Relaxed point defects in GaAlBaSe4 (I222)

Each is one defect in a periodic cell, named by the atoms that it adds and removes. Nearby atoms may have rearranged, and its site needn't be the most stable one. Unless it was free, the lattice is the bulk crystal's, which may come from another functional.

Ga in place of one Se atom (Al8Ba8Ga9Se31, charge +4, atomic moments summing to 0.6 μB), relaxed in r2SCAN:
56
Lattice="0 0 -12.4457 -8.1452 8.0646 -6.2228 8.1452 8.0646 -6.2228" pbc="T T T"
Al -0.813 14.875 -21.132
Se -5.237 10.899 -20.28
Se -2.668 13.472 -20.314
Se 1.319 14.582 -20.197
Se 2.863 10.777 -20.129
Al -3.983 12.098 -18.656
Ga 7.981 8.175 -18.617
Ba 0.101 12.027 -18.394
Se 6.678 6.706 -17.184
Se 1.285 9.277 -17.176
Se -1.359 6.763 -17.115
Se -2.757 10.759 -17.135
Se -1.166 14.893 -17.037
Ba 3.92 8.148 -15.678
Al -0.007 8.022 -15.59
Ga -4.057 4.028 -15.526
Ba -4.043 8.061 -15.491
Se 1.402 6.814 -14.065
Se 6.869 9.1 -14.107
Se -2.721 5.386 -13.972
Se -1.249 9.342 -14.015
Se 2.856 10.816 -13.955
Ba 0.098 4.176 -12.718
Al -4.079 12.081 -12.565
Ba 0.059 12.132 -12.586
Al -3.973 4.064 -12.451
Ga 0.196 8.144 -12.461
Ga -7.857 7.974 -12.343
Se 2.826 5.372 -11.009
Se -2.726 10.806 -11.028
Se -5.219 5.323 -10.853
Se -1.12 6.826 -10.863
Se -6.708 9.414 -10.855
Se 1.416 9.523 -10.907
Se -2.605 2.787 -10.811
Ga -0.393 1.525 -10.19
Ga -3.997 12.127 -9.502
Ga 4.07 4.056 -9.396
Ba 4.108 8.092 -9.406
Al 0.051 8.354 -9.367
Ba -3.961 8.102 -9.301
Ga -3.969 4.085 -9.213
Se 2.691 2.753 -7.887
Se 1.196 6.805 -7.887
Se 5.376 5.342 -7.841
Se -1.304 9.537 -7.819
Se -2.69 5.388 -7.674
Se -6.763 7.035 -7.555
Ga -0.163 8.07 -6.286
Al -4.024 4.08 -6.156
Ba 0.019 4.058 -6.126
Se 2.803 5.36 -4.793
Se -2.709 2.756 -4.641
Se -5.366 5.347 -4.627
Al 0.084 0.125 -3.038
Se -1.332 1.411 -1.56

Ga in place of one Ba atom (Al8Ba7Ga9Se32, charge +1), relaxed in r2SCAN:
56
Lattice="0 0 -12.4457 -8.1452 8.0646 -6.2228 8.1452 8.0646 -6.2228" pbc="T T T"
Se -1.297 14.749 -23.261
Se 2.694 10.869 -20.276
Se -5.401 10.777 -20.243
Se -2.782 13.372 -20.163
Al 3.978 12.188 -18.781
Ga 0.055 8.113 -18.667
Ba -0.058 12.098 -18.646
Se 5.129 10.707 -17.172
Se -1.264 6.804 -17.115
Se 1.355 9.4 -17.075
Se -2.799 10.754 -17.14
Ga -4.028 4.062 -15.567
Al 0.077 8.041 -15.54
Al 8.038 8.105 -15.52
Ba 3.97 7.956 -15.367
Ba -3.897 8.074 -15.403
Se -6.824 6.882 -14.063
Se -2.609 5.201 -13.955
Se 1.275 6.641 -14.037
Se -1.226 9.343 -13.997
Se -5.329 10.8 -13.982
Se 2.806 10.861 -13.996
Se -2.701 13.405 -14.002
Al -4.014 12.114 -12.461
Ga -0.036 15.882 -12.47
Al 3.987 3.997 -12.436
Ga 0.019 7.913 -12.448
Ba 0.032 11.995 -12.41
Ga -0.93 2.563 -12.04
Se 0.992 1.531 -11.027
Se 2.719 5.281 -10.884
Se -5.362 5.424 -10.941
Se -1.287 6.689 -10.85
Se 6.884 6.852 -10.856
Se 1.317 9.305 -10.912
Se -2.713 10.828 -10.907
Ga 4.096 4.056 -9.358
Al 0 8.028 -9.356
Ba 3.97 8.008 -9.436
Al -8.006 8.074 -9.378
Ga -4.138 4.221 -9.265
Ba -3.938 8.176 -9.341
Ga -4.072 12.064 -9.319
Se -1.356 1.363 -7.784
Se -2.735 5.393 -7.758
Se -6.783 6.743 -7.811
Se 1.325 6.777 -7.78
Se 6.755 9.283 -7.764
Se -1.231 9.407 -7.81
Ga 0.024 0.091 -6.229
Al -4.031 4.082 -6.2
Ba 0.067 4.11 -6.187
Se -2.759 2.735 -4.691
Se 2.835 5.345 -4.697
Se -5.316 5.418 -4.68
Se 1.36 1.363 -4.648

Ga in place of one Al atom (Al7Ba8Ga9Se32, charge -2), relaxed in r2SCAN:
56
Lattice="0 0 -12.4457 -8.1452 8.0646 -6.2228 8.1452 8.0646 -6.2228" pbc="T T T"
Ga 4.028 12.102 -21.735
Se -5.354 10.815 -20.278
Se -2.724 13.371 -20.205
Se 2.754 10.779 -20.145
Ga -0.001 8.066 -18.661
Al -4.071 12.072 -18.697
Ba 0.012 12.133 -18.609
Se 6.687 6.636 -17.437
Se -6.704 9.477 -17.399
Se -1.326 6.783 -17.089
Se 1.324 9.345 -17.084
Se -2.799 10.753 -17.149
Se -1.319 14.817 -17.052
Ba -4.265 8.068 -15.557
Al -0.001 8.062 -15.556
Ba 4.272 8.066 -15.553
Ga 8.111 8.075 -15.557
Se 1.321 14.818 -14.059
Se -2.804 5.362 -13.952
Se 1.324 6.783 -14.023
Se -1.327 9.345 -14.029
Se 2.799 10.753 -13.964
Se -6.709 6.658 -13.704
Se 6.686 9.497 -13.685
Ba 0.015 4.009 -12.494
Ga -0.002 8.067 -12.452
Ba -0.014 12.129 -12.509
Ga -0.001 16.125 -12.453
Al -4.071 4.036 -12.41
Ga 8.138 8.07 -12.436
Al 4.068 12.072 -12.411
Se 2.762 5.346 -10.971
Se -2.759 10.78 -10.964
Se -2.722 2.744 -10.891
Se -1.297 6.758 -10.874
Se 1.292 9.372 -10.869
Se 2.72 13.373 -10.904
Se -5.352 5.312 -10.846
Se 5.353 10.817 -10.831
Ga 4.031 4.02 -9.374
Ga -4.032 12.103 -9.375
Ga -4.034 4.022 -9.292
Ba -4.096 8.068 -9.337
Al -0.003 8.064 -9.333
Ba 4.095 8.067 -9.33
Se 2.72 2.743 -7.77
Se 5.35 5.312 -7.824
Se 1.293 6.757 -7.794
Se -1.297 9.371 -7.796
Se -2.769 5.348 -7.695
Al 4.069 4.04 -6.255
Ba -0.014 4.012 -6.168
Se 2.801 5.363 -4.711
Se 1.315 1.316 -4.604
Al 0 0 -3.109
Se -1.314 1.318 -1.616

Al in place of one Se atom (Al9Ba8Ga8Se31, charge +1), relaxed in r2SCAN:
56
Lattice="0 0 -12.4457 -8.1452 8.0646 -6.2228 8.1452 8.0646 -6.2228" pbc="T T T"
Se -1.475 14.607 -23.355
Al -0.015 15.751 -21.932
Ga 4.049 12.088 -21.768
Se 1.385 14.745 -20.277
Se -5.39 10.773 -20.239
Se 2.785 10.777 -20.188
Se -2.767 13.371 -20.246
Ba -0.01 12.065 -18.655
Se -2.82 10.74 -17.18
Se -1.279 6.79 -17.092
Se 1.331 9.379 -17.129
Se 2.777 13.374 -17.099
Se -1.207 14.881 -17.086
Ba -4.008 8.029 -15.562
Al 0.036 8.106 -15.572
Ba 4.075 8.062 -15.62
Se -2.813 5.365 -13.984
Se 1.362 6.844 -14.03
Se -1.296 9.384 -14.046
Se 2.821 10.764 -13.977
Se -2.82 13.332 -14.043
Ba -0.008 4.155 -12.692
Al 4.059 4.023 -12.498
Ba 0.018 12.095 -12.511
Al -4.071 4.031 -12.43
Ga -7.97 8.028 -12.432
Ga 0.013 8.102 -12.448
Ga 0.093 0.114 -12.105
Se 2.772 5.355 -10.978
Se -2.83 10.736 -10.986
Se -2.725 2.738 -10.906
Se -1.284 6.762 -10.912
Se 1.312 9.385 -10.862
Se 5.39 10.791 -10.871
Se -6.801 9.381 -10.832
Al 0.441 2.625 -9.645
Ga 4.047 4.023 -9.427
Al 0.012 8.043 -9.353
Ga -4.066 12.059 -9.377
Ga -4.033 4.019 -9.313
Ba -4.039 8.03 -9.302
Ba 4.088 8.065 -9.327
Al -8.095 8.099 -9.209
Se -1.089 1.249 -7.961
Se 2.677 2.671 -7.887
Se 1.304 6.727 -7.81
Se -1.286 9.355 -7.816
Se -2.721 5.307 -7.738
Se -6.78 6.89 -7.594
Al 4.025 4.01 -6.263
Ga 0.03 8.062 -6.25
Al -4.051 4.022 -6.214
Ba -0.024 4.077 -6.088
Se -5.368 5.337 -4.688
Se 2.754 5.313 -4.718
Se -1.264 1.269 -1.406

Al in place of one Se atom (Al9Ba8Ga8Se31, charge +3), relaxed in r2SCAN:
56
Lattice="0 0 -12.4457 -8.1452 8.0646 -6.2228 8.1452 8.0646 -6.2228" pbc="T T T"
Al -0.971 14.891 -21.188
Se -2.712 13.429 -20.376
Se 2.82 10.807 -20.172
Al -4.04 12.086 -18.735
Ba 0.097 12.045 -18.541
Se -2.767 10.74 -17.266
Se 6.688 6.695 -17.225
Se -1.225 6.774 -17.167
Se 1.289 9.4 -17.182
Se -1.128 14.85 -16.923
Ba 3.921 8.219 -15.831
Ba -3.841 7.956 -15.682
Al 0.039 8.097 -15.609
Se -6.859 6.872 -14.154
Se 2.831 2.824 -14.099
Se 1.393 6.852 -14.087
Se 6.888 9.177 -14.13
Se -1.272 9.403 -14.099
Se -2.899 13.243 -14.134
Se -2.757 5.369 -14.014
Se 2.812 10.823 -14.025
Ba 0.009 4.22 -12.63
Ba 0.05 12.121 -12.576
Ga 0.055 8.134 -12.5
Al -4.008 4.062 -12.435
Ga -8.027 8.081 -12.265
Ga 0.129 0.249 -11.989
Se 2.819 5.39 -11.075
Se -2.84 10.728 -11.099
Se -1.262 6.817 -10.957
Se -2.647 2.829 -10.874
Se -5.327 5.382 -10.923
Se 1.352 9.429 -10.928
Ga 4.009 3.978 -9.555
Ga -4.089 12.075 -9.56
Al 0.766 1.076 -9.375
Al 0.043 8.106 -9.416
Ga -4.016 4.091 -9.327
Ba -3.982 8.048 -9.31
Ba 4.088 8.114 -9.325
Se 2.515 2.574 -8.148
Se 1.316 6.759 -7.877
Se -1.247 9.438 -7.881
Se -2.741 5.367 -7.727
Se -6.691 7.059 -7.429
Al 3.978 3.965 -6.347
Ga 0.02 8.084 -6.338
Al -4.058 4.037 -6.218
Ba -0.068 4.096 -6.208
Se 2.731 5.325 -4.85
Se -2.739 2.723 -4.682
Se -5.373 5.322 -4.665
Se 1.34 1.4 -4.568
Ga -4.056 4.018 -3.11
Al 0.111 0.12 -2.864
Se -1.223 1.359 -1.307

Al in place of one Se atom (Al9Ba8Ga8Se31, charge +5), relaxed in r2SCAN:
56
Lattice="0 0 -12.4457 -8.1452 8.0646 -6.2228 8.1452 8.0646 -6.2228" pbc="T T T"
Se -1.481 14.647 -23.499
Al -0.805 14.988 -21.24
Se -5.221 10.845 -20.282
Se -2.576 13.448 -20.316
Se 1.292 14.608 -20.298
Se 2.984 10.837 -20.109
Ba 0.064 11.973 -18.506
Se -1.357 6.852 -17.169
Se 1.31 9.388 -17.087
Se -1.141 14.819 -17.081
Se -3.044 10.802 -17.049
Ba -4.096 8.047 -15.6
Al -0.068 8.119 -15.593
Ba 3.887 8.109 -15.575
Ga 4.094 11.981 -15.573
Ga -3.882 4.014 -15.537
Se 1.283 6.805 -14.116
Se -2.608 5.436 -14.017
Se 6.671 9.038 -13.958
Se -1.351 9.359 -14.002
Se 2.929 10.733 -13.941
Ba 0.168 4.163 -12.668
Al 4.125 4.093 -12.465
Al -3.885 4.19 -12.482
Ga 0.01 8.054 -12.468
Ba 0.191 11.94 -12.514
Ga -7.891 7.95 -12.394
Se 2.804 5.642 -11.252
Se -6.583 9.306 -10.95
Se -2.709 10.871 -11.046
Se -2.504 2.634 -10.885
Se -1.194 6.687 -10.865
Se 1.368 9.332 -10.909
Se -5.191 5.334 -10.843
Ga 3.471 4.097 -9.554
Al -7.967 8.093 -9.393
Ba 4.079 8.102 -9.362
Ga -3.949 12.099 -9.394
Al 0.108 8.029 -9.335
Ba -3.83 8.083 -9.342
Al -0.935 3.006 -9.018
Se 1.473 2.774 -8.826
Se 5.164 5.174 -8.096
Se -2.234 4.831 -7.891
Se -1.198 9.416 -7.859
Se 1.374 6.744 -7.755
Se -6.735 6.8 -7.714
Ga 7.827 7.774 -6.497
Ga 0.044 8.09 -6.266
Al -3.775 3.798 -6.172
Al 4.552 4.637 -5.977
Ba 0.236 4.142 -5.721
Se -5.09 5.251 -4.805
Se -2.507 2.629 -4.559
Se 2.888 5.489 -4.622
Se -1.203 1.347 -1.645

Al in place of one Se atom (Al9Ba8Ga8Se31, charge -1), relaxed in r2SCAN:
56
Lattice="0 0 -12.4457 -8.1452 8.0646 -6.2228 8.1452 8.0646 -6.2228" pbc="T T T"
Se -1.382 14.723 -23.331
Al 0.294 15.829 -21.938
Se -5.409 10.765 -20.221
Se 2.74 10.774 -20.223
Se -2.804 13.334 -20.147
Se 1.365 14.59 -20.122
Al 4.041 12.06 -18.669
Al -4.139 12.025 -18.628
Ba -0.05 12.052 -18.594
Se -1.285 6.744 -17.064
Se 1.349 9.325 -17.121
Se -2.792 10.768 -17.092
Se 2.759 13.366 -17.113
Al 0.039 8.071 -15.561
Ga 4.084 12.079 -15.562
Ba 4.21 8.034 -15.524
Ba -4.06 8.038 -15.379
Se -2.806 5.299 -13.988
Se 1.351 6.818 -13.995
Se -1.257 9.407 -14.042
Se 2.77 10.786 -13.996
Ba -0.025 4.065 -12.619
Ga -8.071 8.015 -12.503
Ba -0.007 12.223 -12.499
Ga 0.004 8.104 -12.442
Ga -0.189 0.364 -12.264
Se 5.35 10.792 -10.953
Se -2.757 2.728 -10.918
Se 2.756 5.361 -10.917
Se -1.32 6.78 -10.907
Se 6.858 6.792 -10.893
Se -2.768 10.772 -10.918
Al 1.54 1.573 -10.826
Se 1.258 9.415 -10.848
Ba 4.041 8.056 -9.39
Ga 4.042 12.067 -9.357
Ga 4.027 4.031 -9.336
Ba -4.136 8.051 -9.31
Al -0.032 8.062 -9.339
Ga -4.07 12.066 -9.334
Se -1.028 1.247 -8.001
Se 6.634 9.428 -7.929
Se -2.763 5.336 -7.773
Se 5.333 5.346 -7.773
Se 1.274 6.738 -7.815
Se -1.333 9.331 -7.773
Se 2.758 2.735 -7.741
Se -6.894 6.998 -7.638
Al -4.087 4.047 -6.245
Ba -0.004 3.987 -6.249
Al 4.071 4.044 -6.201
Ga -0.002 8.028 -6.218
Se 1.296 1.294 -4.656
Se 2.759 5.332 -4.662
Se -5.366 5.357 -4.693
Al -0.055 0.061 -3.067

Al in place of one Se atom (Al9Ba8Ga8Se31, charge -3), loosely relaxed in r2SCAN:
56
Lattice="0 0 -12.4457 -8.1452 8.0646 -6.2228 8.1452 8.0646 -6.2228" pbc="T T T"
Se 2.716 10.78 -20.242
Se 1.277 14.735 -20.161
Se -5.374 10.661 -20.09
Ba -0.045 12.121 -18.671
Al 4.018 12.067 -18.687
Ga -0.027 16.06 -18.652
Al -4.141 11.976 -18.535
Se 5.316 10.777 -17.154
Se 2.73 13.384 -17.153
Se -1.274 6.737 -17.073
Se 6.88 6.814 -17.085
Se 1.338 9.338 -17.119
Se -1.313 14.772 -17.05
Se -2.671 10.857 -17.005
Al -7.947 8.198 -15.661
Ba 4.222 7.979 -15.562
Ba -4.133 8.098 -15.552
Al 0.028 8.076 -15.556
Ga 4.027 12.081 -15.589
Se -2.84 5.328 -13.989
Se 1.335 6.811 -13.994
Se -1.269 9.409 -14.039
Se 2.739 10.788 -14.002
Se 5.29 5.253 -13.879
Se 6.812 9.299 -13.95
Se -5.359 10.801 -13.916
Ba -0.045 3.986 -12.557
Al 4.046 12.099 -12.479
Ga 0 8.113 -12.449
Ba -0.029 12.302 -12.438
Ga 0.338 0.356 -12.209
Se 5.355 10.795 -10.961
Se 2.816 5.434 -10.888
Se -1.317 6.791 -10.902
Se 1.27 9.416 -10.853
Se -2.733 10.788 -10.894
Al 1.566 1.851 -10.681
Ga 4.05 12.081 -9.368
Ga 4.019 4.054 -9.294
Ba -4.152 8.047 -9.337
Al -0.023 8.073 -9.344
Ba 4.126 8.093 -9.334
Al 8.106 8.053 -9.27
Ga -4.121 11.997 -9.265
Se -6.815 6.76 -7.855
Se 6.749 9.372 -7.88
Se -2.784 5.324 -7.797
Se 1.286 6.755 -7.82
Se -1.327 9.336 -7.775
Se 5.309 5.383 -7.696
Ba -0.012 3.953 -6.332
Ga 0.005 8.033 -6.219
Al 4.071 4.049 -6.144
Se -5.363 5.358 -4.707
Se 1.265 1.285 -4.637
Se 2.712 5.294 -4.621

Al in place of one Se atom (Al9Ba8Ga8Se31, charge +2, atomic moments summing to 0.5 μB), loosely relaxed in r2SCAN:
56
Lattice="0 0 -12.4457 -8.1452 8.0646 -6.2228 8.1452 8.0646 -6.2228" pbc="T T T"
Al -0.903 14.858 -21.224
Se 1.268 14.661 -20.287
Se 2.796 10.811 -20.21
Al -4.05 12.091 -18.667
Ba 0.069 12.017 -18.503
Se 6.679 6.674 -17.246
Se 1.304 9.368 -17.16
Se -2.772 10.76 -17.189
Se -1.266 6.778 -17.144
Se -1.198 14.861 -17.032
Ba 3.953 8.199 -15.772
Ba -3.917 8.004 -15.569
Al 0.026 8.08 -15.595
Se 7.029 9.156 -14.241
Se 2.845 2.835 -14.061
Se 5.413 5.431 -14.084
Se 1.367 6.829 -14.061
Se -1.261 9.412 -14.079
Se -2.767 5.361 -14.013
Se 2.818 10.832 -14.025
Ba -0.016 4.154 -12.633
Ba 0.054 12.15 -12.566
Al -4.039 4.048 -12.456
Ga 0.044 8.127 -12.484
Ga -7.983 8.013 -12.359
Ga 0.027 0.319 -12.153
Se 2.774 5.342 -10.99
Se -2.784 10.799 -11.015
Se -2.68 2.796 -10.913
Se -5.33 5.365 -10.917
Se -1.272 6.806 -10.943
Se 1.332 9.428 -10.912
Al 0.877 1.05 -9.633
Ga 4.052 4.019 -9.424
Al 0.027 8.103 -9.397
Ba 4.074 8.11 -9.353
Ga -4.006 4.08 -9.342
Ba -4.014 8.065 -9.314
Se 2.674 2.678 -7.914
Se 5.332 5.293 -7.854
Se 1.304 6.765 -7.856
Se -1.267 9.423 -7.856
Se -2.711 5.361 -7.761
Se -6.781 7.037 -7.549
Al 4.036 4.031 -6.31
Ga 0.002 8.074 -6.307
Al -4.046 4.068 -6.24
Ba -0.02 4.086 -6.194
Se 2.754 5.367 -4.786
Se -2.748 2.742 -4.712
Se -5.357 5.362 -4.697
Se 1.351 1.346 -4.634
Ga 4.089 4.068 -3.27
Ga -4.065 4.034 -3.136
Al 0.043 0.096 -2.978
Se -1.34 1.374 -1.512

Al in place of one Se atom (Al9Ba8Ga8Se31, charge -2, atomic moments summing to 0.3 μB), relaxed in r2SCAN:
56
Lattice="0 0 -12.4457 -8.1452 8.0646 -6.2228 8.1452 8.0646 -6.2228" pbc="T T T"
Se -1.292 14.844 -23.334
Se -5.401 10.719 -20.197
Se 2.739 10.778 -20.233
Se 1.301 14.685 -20.156
Se -2.84 13.311 -20.127
Al 4.052 12.059 -18.684
Ga -0.003 16.068 -18.688
Al -4.158 11.971 -18.586
Ba -0.043 12.094 -18.64
Se -1.285 6.741 -17.073
Se 1.34 9.328 -17.12
Se -2.717 10.818 -17.053
Se 5.367 10.78 -17.144
Se 2.758 13.367 -17.148
Se -1.332 14.801 -17.102
Al -7.909 8.065 -15.669
Ba 4.221 7.996 -15.55
Al 0.03 8.068 -15.558
Ga 4.058 12.073 -15.577
Ba -4.111 8.071 -15.473
Se 1.28 14.852 -14.05
Se -2.799 5.303 -13.999
Se 1.335 6.8 -13.999
Se -1.266 9.401 -14.038
Se 2.751 10.781 -14.004
Ba -0.008 4.003 -12.542
Al 4.048 12.098 -12.477
Ba -0.03 12.255 -12.45
Ga 0.002 8.1 -12.447
Ga 0.127 0.313 -12.33
Se 5.345 10.788 -10.956
Se 2.789 5.396 -10.91
Se -1.32 6.78 -10.904
Se 1.264 9.408 -10.852
Se -2.759 10.775 -10.917
Al 1.625 1.659 -10.836
Ba 4.08 8.067 -9.358
Ga 4.05 12.075 -9.366
Ga 4.026 4.042 -9.322
Ba -4.154 8.043 -9.324
Al -0.029 8.063 -9.341
Al 8.089 8.055 -9.312
Ga -4.095 12.036 -9.316
Se 6.715 9.376 -7.914
Se -1.241 1.252 -7.817
Se -2.777 5.325 -7.786
Se 1.275 6.741 -7.815
Se -1.332 9.333 -7.778
Se 2.76 2.741 -7.729
Se 5.325 5.36 -7.739
Ba -0.012 3.964 -6.267
Al 4.066 4.042 -6.188
Ga -0.003 8.031 -6.22
Se 1.274 1.275 -4.655
Se -5.367 5.35 -4.704
Se 2.741 5.318 -4.655

Al in place of one Ba atom (Al9Ba7Ga8Se32, charge +1), relaxed in r2SCAN:
56
Lattice="0 0 -12.4457 -8.1452 8.0646 -6.2228 8.1452 8.0646 -6.2228" pbc="T T T"
Se 1.22 14.895 -20.374
Se 2.932 10.832 -20.106
Ba 0.004 12.104 -18.746
Se -1.33 6.824 -17.161
Se 6.79 6.89 -17.159
Se -2.908 10.736 -17.208
Se 1.278 9.409 -17.112
Se -1.283 14.791 -17.126
Ga -4.029 4.059 -15.568
Al 0.029 8.023 -15.582
Ga -4.198 11.94 -15.575
Ba -4.067 8.04 -15.528
Ba 4.048 8.067 -15.542
Se 2.615 2.676 -14.154
Se 1.369 6.618 -14.186
Se -2.621 5.398 -14.142
Se 2.841 10.881 -14.122
Se -2.827 13.304 -14.124
Se 5.206 5.306 -13.879
Se -1.255 9.211 -13.927
Se -5.426 10.704 -13.932
Ga -0.208 0.213 -12.544
Al 3.837 3.853 -12.532
Al -3.837 4.206 -12.528
Ga 0.207 7.844 -12.543
Ga 8.116 8.067 -12.48
Al -4.064 12.06 -12.474
Ba 0.003 12.095 -12.505
Se -5.231 5.393 -10.981
Se 1.017 1.693 -10.911
Se -2.359 3.011 -10.912
Al 0.008 4.029 -10.905
Se 2.363 5.055 -10.923
Se -1.009 6.366 -10.904
Se 1.365 9.234 -10.943
Se -6.821 9.311 -10.921
Se -2.729 10.819 -10.91
Se 5.331 10.775 -10.947
Se 2.738 13.376 -10.921
Al -0.133 0.132 -9.355
Al 0.14 7.931 -9.355
Ga -3.94 4.186 -9.348
Ba -4.07 8.098 -9.297
Ba 4.1 8.069 -9.319
Se -1.207 9.313 -7.938
Se -1.377 1.373 -7.755
Se -2.712 5.423 -7.702
Se 1.388 6.701 -7.747
Se -6.889 6.914 -7.702
Ga 0.033 8.071 -6.258
Al -4.069 4.059 -6.246
Ba 0.003 4.04 -5.971
Se 2.829 5.362 -4.746
Al -0.035 0.035 -3.135
Ga 4.031 4.012 -3.128
Se -1.378 1.438 -1.739

Al in place of one Ba atom (Al9Ba7Ga8Se32, charge +2, atomic moments summing to 0.6 μB), relaxed in r2SCAN:
56
Lattice="0 0 -12.4457 -8.1452 8.0646 -6.2228 8.1452 8.0646 -6.2228" pbc="T T T"
Se 1.235 14.894 -20.369
Se 2.924 10.813 -20.112
Ba 0.002 12.11 -18.771
Se -1.335 6.823 -17.161
Se 6.802 6.894 -17.163
Se -2.937 10.755 -17.217
Se 1.268 9.413 -17.104
Se -1.277 14.806 -17.119
Ga -4.072 4.058 -15.572
Ba -4.068 8.045 -15.552
Al 0.015 8.03 -15.587
Ba 4.058 8.083 -15.566
Se 1.355 6.609 -14.183
Se 2.616 2.7 -14.141
Se -2.6 5.354 -14.141
Se 2.84 10.885 -14.118
Se -2.826 13.294 -14.122
Se 5.209 5.332 -13.885
Se -1.272 9.191 -13.918
Se -5.436 10.694 -13.938
Ga -0.186 0.224 -12.53
Al 3.826 3.924 -12.52
Al -3.827 4.147 -12.52
Ga 0.175 7.826 -12.528
Ga 8.132 8.073 -12.48
Al -4.068 12.042 -12.479
Ba 0.003 12.099 -12.501
Se -5.205 5.377 -10.994
Se 1.034 1.7 -10.899
Se -2.352 2.98 -10.902
Al 0.001 4.018 -10.893
Se 2.344 5.073 -10.91
Se -1.029 6.349 -10.893
Se 1.353 9.217 -10.949
Se -6.813 9.326 -10.92
Se -2.729 10.806 -10.912
Se 5.321 10.794 -10.945
Se 2.736 13.396 -10.924
Ga -4.079 12.081 -9.354
Al -0.123 0.131 -9.347
Ga 3.916 3.891 -9.345
Ga -3.921 4.172 -9.344
Al 0.139 7.913 -9.348
Ba -4.069 8.088 -9.333
Ba 4.093 8.062 -9.324
Se -1.209 9.304 -7.942
Se -1.375 1.366 -7.75
Se -2.707 5.432 -7.708
Se 1.396 6.698 -7.734
Se -6.878 6.926 -7.696
Al -4.071 4.082 -6.253
Ga 0.036 8.071 -6.258
Ba 0.003 4.041 -5.993
Se 2.834 5.347 -4.74
Al -0.015 0.045 -3.136
Se -1.357 1.456 -1.732
